Relaxed point defects in BiYW2N6 (R3)

Each is one defect in a periodic cell, named by the atoms that it adds and removes. Nearby atoms may have rearranged, and its site needn't be the most stable one. Unless it was free, the lattice is the bulk crystal's, which may come from another functional.

W in place of one N atom (Bi6N35W13Y6, charge +1), loosely relaxed in r2SCAN:
60
Lattice="5.5918 -6.4568 -4.6724 -2.7959 8.071 -4.6724 5.5918 6.4568 4.6724" pbc="T T T"
N 4.01 2.87 -7.676
N 2.971 0.035 -7.461
W 2.699 1.629 -6.09
N 5.122 -1.459 -5.469
N 4.177 5.306 -5.523
N 2.276 3.358 -5.279
N 7.083 5.605 -5.348
N 4.318 1.231 -5.236
N 1.53 6.134 -5.179
Bi 5.225 3.427 -5.143
N 4.569 -4.128 -4.871
Bi 2.957 -1.534 -4.753
W 7.5 2.314 -4.13
W 8.288 5.112 -4
W 5.759 0.013 -3.935
W 2.684 4.709 -3.931
N 6.89 -1.238 -3.051
N 3.394 6.482 -3.08
N 1.299 8.472 -3.067
N 4.026 -0.544 -3.001
N 3.949 3.68 -3.028
N 6.749 4.176 -3.038
N 5.972 1.578 -2.929
N 1.069 4.504 -2.948
N 3.01 -3.136 -2.787
N 0.167 1.754 -2.814
N 6.728 8.54 -2.809
Y 5.451 -3.151 -2.62
Y 2.865 1.522 -2.616
N 3.911 9.413 -2.624
Y -0.059 6.519 -2.51
Y 5.719 6.305 -2.444
Y 9.049 1.436 -1.98
W 2.983 7.86 -1.869
W 8.356 -1.514 -1.579
W 5.772 3.137 -1.503
W 0.261 3.289 -1.51
W 2.739 -1.537 -1.434
N 4.357 1.955 -0.805
N 2.306 0.134 -0.673
N 1.78 2.818 -0.692
N 1.505 7.138 -0.654
N 4.448 7.398 -0.693
N 7.212 2.494 -0.547
N 5.366 4.736 -0.524
N 4.327 11.823 -0.459
N 8.17 -0.119 -0.41
Bi 5.555 -0.01 -0.371
N 7.173 7.058 -0.364
Bi 5.372 9.614 -0.236
Bi 2.979 4.843 -0.12
Bi 0.062 0.245 0.014
W 2.934 1.602 0.777
W 5.633 6.481 0.817
W 8.347 1.679 1.046
N 3.474 9.722 1.079
N 3.402 3.24 1.519
N 6.84 5.441 1.827
N 3.994 5.874 1.798
Y 5.65 3.48 2.042

W in place of one N atom (Bi6N35W13Y6, charge +7), loosely relaxed in r2SCAN:
60
Lattice="5.5918 -6.4568 -4.6724 -2.7959 8.071 -4.6724 5.5918 6.4568 4.6724" pbc="T T T"
N 4.048 2.8 -7.71
N 3.182 -0.005 -7.523
W 2.674 1.524 -6.132
Bi 5.143 3.307 -5.425
N 5.476 -1.377 -5.349
N 2.363 3.285 -5.302
N 4.135 5.443 -5.346
N 7.061 5.594 -5.3
N 4.322 1.135 -5.15
N 1.445 6.091 -5.059
N 4.576 -4.08 -5.036
W 5.496 -0.062 -3.868
W 7.239 2.422 -3.918
W 2.677 4.63 -3.906
N 0.968 4.393 -3.063
N 6.906 -1.193 -3.016
N 3.909 3.666 -2.963
N 6.63 4.165 -3.016
N 3.291 6.427 -2.987
N 1.374 8.561 -3.013
N 0.235 1.698 -2.868
N 6.794 8.522 -2.871
N 3.223 -3.173 -2.84
N 4.1 -0.514 -2.804
Y 5.549 -3.26 -2.673
N 6.178 1.455 -2.733
Y 2.803 1.554 -2.573
Y 5.679 6.271 -2.606
Y 0.031 6.568 -2.569
N 3.985 9.427 -2.566
Y 9.025 1.446 -2.026
W 3.084 7.822 -1.864
W 8.206 -1.583 -1.512
W 5.66 3.247 -1.468
W 2.799 -1.534 -1.422
W 0.273 3.365 -1.418
N 4.304 1.989 -0.773
N 2.348 0.095 -0.657
N 4.537 7.427 -0.733
N 1.768 2.83 -0.635
N 5.269 4.776 -0.561
N 7.14 6.888 -0.6
N 1.637 7.485 -0.574
N 4.248 11.796 -0.643
N 8.169 -0.055 -0.462
Bi 5.52 0.04 -0.427
N 7.168 2.672 -0.401
Bi 5.45 9.658 -0.231
Bi 8.324 4.697 -0.108
Bi 2.839 4.962 -0.058
Bi 0.079 0.227 -0.005
W 2.797 11.588 0.584
W 3.01 1.665 0.783
W 5.605 6.537 0.85
N 3.385 9.71 0.946
W 8.311 1.659 1.063
N 6.946 5.373 1.606
N 3.264 3.287 1.654
N 4.084 5.886 1.74
Y 5.608 3.5 1.987

W in place of one N atom (Bi6N35W13Y6, charge +2, atomic moments summing to 0.9 μB), loosely relaxed in r2SCAN:
60
Lattice="5.5918 -6.4568 -4.6724 -2.7959 8.071 -4.6724 5.5918 6.4568 4.6724" pbc="T T T"
N 3.851 2.727 -7.669
W 2.847 1.577 -6.212
Bi 5.417 3.36 -5.762
N 5.271 -1.404 -5.45
N 4.38 1.143 -5.262
N 2.402 3.321 -5.295
N 4.32 5.36 -5.267
N 1.615 6.106 -5.216
N 4.539 -4.122 -4.867
Bi 2.897 -1.442 -4.851
N -1.138 5.538 -4.886
W 8.25 5.069 -4.141
W 5.66 0.008 -3.89
W 7.204 2.531 -3.881
W 2.824 4.611 -3.908
N 6.581 4.33 -3.075
N 3.947 -0.583 -3.049
N 1.036 4.38 -3.034
N 3.313 6.446 -2.954
N 6.791 -1.188 -2.922
N 1.114 8.405 -2.913
N 0.165 1.694 -2.752
N 3.839 3.617 -2.81
N 3.782 9.334 -2.823
Y 2.763 1.48 -2.74
N 5.803 1.503 -2.73
Y -0.146 6.407 -2.716
N 8.489 6.405 -2.749
N 6.666 8.548 -2.727
N 3.017 -3.261 -2.599
Y 5.506 -3.256 -2.609
Y 5.774 6.342 -2.356
Y 9.049 1.465 -2.033
W 3.028 7.838 -1.795
W 8.265 -1.576 -1.612
W 5.846 3.171 -1.609
W 2.875 -1.622 -1.462
W 0.274 3.325 -1.445
N 1.675 12.097 -0.918
N 2.34 0.222 -0.747
N 1.773 2.818 -0.657
N 4.493 7.506 -0.711
N 8.164 -0.073 -0.474
N 7.238 2.673 -0.521
N 5.256 4.804 -0.502
N 4.515 2.106 -0.397
N 1.645 7.368 -0.395
N 7.233 7.03 -0.301
Bi 5.745 0.001 -0.206
Bi 2.997 4.96 -0.202
Bi 5.527 9.761 -0.196
Bi 0.165 0.191 -0.129
W 3.063 1.564 0.591
W 5.673 6.484 0.883
N 3.403 9.667 0.892
W 8.436 1.661 1.028
Y 5.51 3.387 1.607
N 3.084 3.194 1.699
N 3.929 5.92 1.679
N 6.782 5.345 1.828

W in place of one N atom (Bi6N35W13Y6, charge +8, atomic moments summing to 0.9 μB), loosely relaxed in r2SCAN:
60
Lattice="5.5918 -6.4568 -4.6724 -2.7959 8.071 -4.6724 5.5918 6.4568 4.6724" pbc="T T T"
N 4.082 2.86 -7.675
N 3.244 -0.022 -7.482
W 2.614 1.431 -6.156
Bi 4.996 3.269 -5.549
N 4.152 5.397 -5.37
N 5.482 -1.386 -5.319
N 2.376 3.241 -5.252
N 7.101 5.536 -5.302
N 4.556 -4.101 -5.065
N 4.229 1.144 -5.011
N 1.46 6.094 -5.049
Bi 5.663 -6.194 -4.648
W 7.111 2.561 -3.963
W 5.537 -0.063 -3.913
W 2.673 4.614 -3.91
N 0.946 4.393 -3.065
N 1.427 8.609 -3.065
N 6.958 -1.142 -2.994
N 6.526 4.192 -3.033
N 3.224 6.449 -2.968
N 0.222 1.718 -2.888
N 3.892 3.711 -2.894
N 3.238 -3.18 -2.828
N 4.178 -0.524 -2.777
N 6.814 8.512 -2.849
Y 5.548 -3.178 -2.705
Y 2.821 1.541 -2.656
N 6.364 1.461 -2.697
Y 5.607 6.276 -2.642
Y 0.106 6.562 -2.626
N 4.011 9.409 -2.531
Y 8.941 1.435 -2.039
W 3.051 7.832 -1.826
W 8.269 -1.605 -1.501
W 5.63 3.245 -1.455
W 2.829 -1.492 -1.429
W 0.269 3.343 -1.441
N 4.304 1.961 -0.843
N 1.761 2.829 -0.655
N 4.484 7.397 -0.684
N 2.357 0.105 -0.634
N 7.068 6.818 -0.641
N 1.505 7.569 -0.637
N 4.285 11.817 -0.634
N 5.259 4.736 -0.488
N 8.208 -0.109 -0.418
Bi 5.554 0.018 -0.444
N 7.162 2.664 -0.366
Bi 5.482 9.639 -0.232
Bi 8.323 4.692 -0.109
Bi 2.86 4.933 -0.066
W 2.871 11.597 0.57
W 3.062 1.677 0.732
W 5.588 6.532 0.874
N 3.315 9.689 0.93
W 8.3 1.676 1.072
N 3.299 3.303 1.61
N 6.989 5.405 1.618
N 4.12 5.867 1.814
Y 5.638 3.507 1.979

W in place of one Y atom (Bi6N36W13Y5, charge +3), loosely relaxed in r2SCAN:
60
Lattice="5.5918 -6.4568 -4.6724 -2.7959 8.071 -4.6724 5.5918 6.4568 4.6724" pbc="T T T"
N 3.264 0.014 -7.733
N 3.967 2.786 -7.709
W 2.783 1.605 -6.191
N 4.416 1.069 -5.39
N 2.427 3.259 -5.385
N 1.608 5.931 -5.295
N 7.19 5.929 -5.288
N 4.41 5.33 -5.161
N 5.27 -1.651 -5.119
Bi 5.528 3.168 -4.773
W 2.654 4.827 -3.827
W 8.356 4.814 -3.79
W 5.541 0.086 -3.742
N 0.977 1.534 -3.14
N 3.323 -3.108 -3.029
N 6.094 1.733 -2.958
N 3.617 3.225 -2.963
N 6.715 4.46 -2.961
N 6.835 8.548 -3.015
N 6.682 -1.108 -2.863
N 3.802 0.028 -2.905
N 1.088 4.49 -2.932
N 3.218 6.387 -2.929
N 1.216 8.504 -2.946
N 3.997 9.279 -2.948
Y 5.589 6.511 -2.591
Y 5.628 -3.253 -2.489
Y 8.414 1.58 -2.51
Y -0.012 6.535 -2.463
W 2.602 1.68 -2.273
W 2.805 -1.674 -1.518
W 5.635 3.138 -1.482
W -0.062 3.324 -1.473
W 8.383 -1.642 -1.414
W 2.78 8.061 -1.404
N 2.41 0.136 -0.771
N 1.737 2.713 -0.806
N 7.128 6.898 -0.783
N 10.01 2.092 -0.675
N 5.122 4.885 -0.687
N 8.01 0.057 -0.602
N 4.433 2.075 -0.564
N 7.209 2.807 -0.613
N 4.415 7.609 -0.584
N 2.405 9.693 -0.573
N 4.387 11.832 -0.636
N 1.559 6.96 -0.527
Bi 0.064 -0.001 -0.158
Bi 5.629 -0.022 -0.108
Bi 2.786 4.845 -0.12
Bi 8.367 4.902 -0.124
Bi 5.631 9.595 -0.137
W 5.583 6.222 0.687
W 2.819 1.597 0.868
W 8.408 1.618 0.869
N 6.787 5.154 1.624
N 3.184 3.283 1.686
N 4.018 6.05 1.688
N 4.049 10.055 1.696
Y 5.546 3.168 2.215

W in place of one Y atom (Bi6N36W13Y5, charge +2, atomic moments summing to 0.9 μB), loosely relaxed in r2SCAN:
60
Lattice="5.5918 -6.4568 -4.6724 -2.7959 8.071 -4.6724 5.5918 6.4568 4.6724" pbc="T T T"
N 3.26 0.012 -7.728
N 3.954 2.798 -7.702
W 2.782 1.608 -6.19
N 4.418 1.064 -5.406
N 2.426 3.266 -5.377
N 1.606 5.937 -5.294
N 7.182 5.929 -5.283
N 4.402 5.338 -5.159
N 5.278 -1.646 -5.143
Bi 5.592 3.15 -4.79
W 5.536 0.049 -3.773
W 2.661 4.824 -3.833
W 8.361 4.812 -3.792
N 0.945 1.539 -3.116
N 3.326 -3.096 -3.024
N 6.088 1.77 -2.986
N 6.711 4.472 -2.97
N 6.834 8.545 -3.004
N 4.002 9.287 -2.955
N 3.797 0.082 -2.878
N 3.591 3.235 -2.949
N 1.076 4.501 -2.946
N 3.22 6.409 -2.934
N 1.2 8.517 -2.934
N 6.65 -1.11 -2.843
Y 5.591 6.508 -2.583
Y 5.621 -3.252 -2.491
Y 8.403 1.574 -2.507
Y -0.021 6.529 -2.479
W 2.64 1.675 -2.283
W 2.792 -1.669 -1.515
W 5.645 3.107 -1.5
W -0.042 3.312 -1.484
W 8.388 -1.654 -1.421
W 2.785 8.04 -1.416
N 1.73 2.716 -0.783
N 7.13 6.906 -0.766
N 2.401 0.133 -0.726
N 10.019 2.075 -0.666
N 5.125 4.879 -0.691
N 8.005 0.061 -0.599
N 4.443 2.076 -0.552
N 7.231 2.816 -0.622
N 4.418 7.602 -0.585
N 2.407 9.701 -0.595
N 4.383 11.83 -0.631
N 1.567 6.97 -0.519
Bi 0.063 0.026 -0.168
Bi 5.642 -0.039 -0.129
Bi 2.805 4.807 -0.123
Bi 8.371 4.895 -0.126
Bi 5.646 9.571 -0.097
W 5.573 6.219 0.683
W 2.804 1.586 0.857
W 8.412 1.615 0.86
N 6.795 5.159 1.628
N 3.188 3.297 1.684
N 4.003 6.05 1.692
N 4.032 10.051 1.71
Y 5.544 3.159 2.202

W in place of one Bi atom (Bi5N36W13Y6, charge +3), loosely relaxed in r2SCAN:
60
Lattice="5.5918 -6.4568 -4.6724 -2.7959 8.071 -4.6724 5.5918 6.4568 4.6724" pbc="T T T"
N 3.288 0.134 -7.778
N 3.823 2.781 -7.789
W 2.836 1.544 -6.163
N 4.383 1.004 -5.274
N 2.468 3.255 -5.317
N 1.534 5.97 -5.297
N 7.373 6.555 -5.308
N 5.259 -1.741 -5.153
N 4.477 5.4 -5.152
Bi 0.195 3.147 -4.825
Bi 5.656 3.257 -4.793
W 2.818 4.793 -3.774
W 8.446 4.798 -3.786
W 5.54 0.01 -3.745
N 0.47 1.632 -3.105
N 6.736 4.451 -3.057
N 1.12 8.423 -3.065
N 3.274 -3.158 -3.042
N 6.051 1.651 -2.984
N 3.182 6.473 -2.971
N 6.757 8.484 -3.029
N 6.871 -1.184 -2.925
N 3.983 3.65 -2.914
N 1.133 4.348 -2.931
N 3.925 9.32 -2.945
N 4.027 -0.372 -2.782
Y 5.571 6.433 -2.587
Y 5.598 -3.214 -2.512
Y 2.762 1.56 -2.47
Y 8.421 1.593 -2.504
Y 0.03 6.421 -2.453
W 2.739 -1.818 -1.574
W 8.328 -1.479 -1.45
W 0.153 3.204 -1.455
W 5.563 3.207 -1.466
W 2.81 8.112 -1.472
N 1.799 -0.091 -0.762
N 10.364 1.625 -0.653
N 7.28 2.763 -0.719
N 5.237 4.853 -0.691
N 7.124 6.953 -0.72
N 4.358 7.59 -0.668
N 7.922 0.104 -0.591
N 4.326 2.054 -0.603
N 1.689 2.755 -0.583
N 1.571 6.969 -0.625
N 2.378 9.814 -0.645
N 4.369 11.69 -0.619
Bi 8.371 4.731 -0.214
Bi 5.454 -0.054 -0.135
Bi 2.763 5.032 -0.143
W 0.105 0.023 0.014
W 5.634 6.416 0.787
W 8.307 1.533 0.858
W 2.789 1.693 0.909
N 6.839 5.236 1.586
N 3.972 5.976 1.587
N 3.2 3.138 1.94
N 3.9 10.16 1.907
Y 5.537 3.326 2.224
